Relaxed surfaces of Mg3Ni2 (P42/mnm)

Miller indices refer to the conventional cell with roughly a = 7.0 Å, c = 6.5 Å. A slab's termination, or an adsorbate's site, needn't be the most stable one. Unless it was free, the lattice is the bulk crystal's, which may come from another functional.

A (101) slab (24 Mg and 16 Ni atoms), relaxed in RPBE:
40
Lattice="7.193 0 0 0 9.6809 0 0 0 22.5637" pbc="T T F"
Mg 6.245 1.503 7.196
Mg 4.544 6.343 7.196
Mg 3.641 3.224 7.643
Mg 7.148 8.065 7.643
Ni 6.147 4.171 7.667
Ni 4.642 9.011 7.667
Mg 2.237 0.586 7.77
Mg 1.359 5.427 7.77
Ni 0.954 2.883 8.457
Ni 2.642 7.723 8.457
Ni 4.509 1.117 9.236
Ni 6.28 5.958 9.236
Mg 0.023 0.581 9.963
Mg 5.778 3.294 9.986
Mg 3.574 5.421 9.963
Mg 5.012 8.135 9.986
Ni 0.881 4.569 10.284
Ni 2.716 9.409 10.284
Mg 2.535 2.454 10.586
Mg 1.062 7.294 10.586
Mg 4.658 0.875 11.978
Mg 6.131 5.715 11.978
Ni 4.477 3.6 12.28
Ni 6.312 8.441 12.28
Mg 1.415 0.034 12.578
Mg 7.17 2.748 12.601
Mg 2.181 4.875 12.578
Mg 3.619 7.588 12.601
Ni 2.684 2.211 13.328
Ni 0.913 7.052 13.328
Ni 6.239 0.446 14.107
Ni 4.551 5.286 14.107
Mg 4.956 2.742 14.794
Mg 5.834 7.583 14.794
Mg 3.552 0.104 14.921
Ni 2.551 3.998 14.896
Mg 0.045 4.945 14.921
Ni 1.046 8.839 14.896
Mg 0.948 1.826 15.367
Mg 2.649 6.666 15.367

A (101) slab with H added as an adsorbate (1 H, 24 Mg and 16 Ni atoms), relaxed in RPBE with the first 22 atoms held:
41
Lattice="7.193 0 0 0 9.6809 0 0 0 22.5637" pbc="T T F"
Mg 6.245 1.503 5.946
Mg 4.544 6.343 5.946
Mg 3.641 3.224 6.393
Ni 6.147 4.171 6.417
Mg 7.148 8.065 6.393
Ni 4.642 9.011 6.417
Mg 2.237 0.586 6.52
Mg 1.359 5.427 6.52
Ni 0.954 2.883 7.207
Ni 2.642 7.723 7.207
Ni 4.509 1.117 7.986
Ni 6.28 5.958 7.986
Mg 0.023 0.581 8.713
Mg 5.778 3.294 8.736
Mg 3.574 5.421 8.713
Mg 5.012 8.135 8.736
Ni 0.881 4.569 9.034
Ni 2.716 9.409 9.034
Mg 2.535 2.454 9.336
Mg 1.062 7.294 9.336
Mg 4.658 0.875 10.728
Mg 6.131 5.715 10.728
Ni 4.49 3.602 11.02
Ni 6.335 8.464 11.01
Mg 1.431 0.042 11.333
Mg 7.172 2.747 11.345
Mg 2.198 4.864 11.35
Mg 3.633 7.586 11.354
Ni 2.673 2.232 12.081
Ni 0.933 7.062 12.063
Ni 6.244 0.449 12.847
Ni 4.571 5.28 12.932
Mg 4.954 2.725 13.52
Mg 5.858 7.593 13.517
Mg 0.054 4.943 13.649
Ni 1.051 8.842 13.649
Mg 3.554 0.098 13.684
Ni 2.557 3.998 13.717
Mg 0.945 1.827 14.117
Mg 2.616 6.683 14.106
H 3.788 4.905 14.369
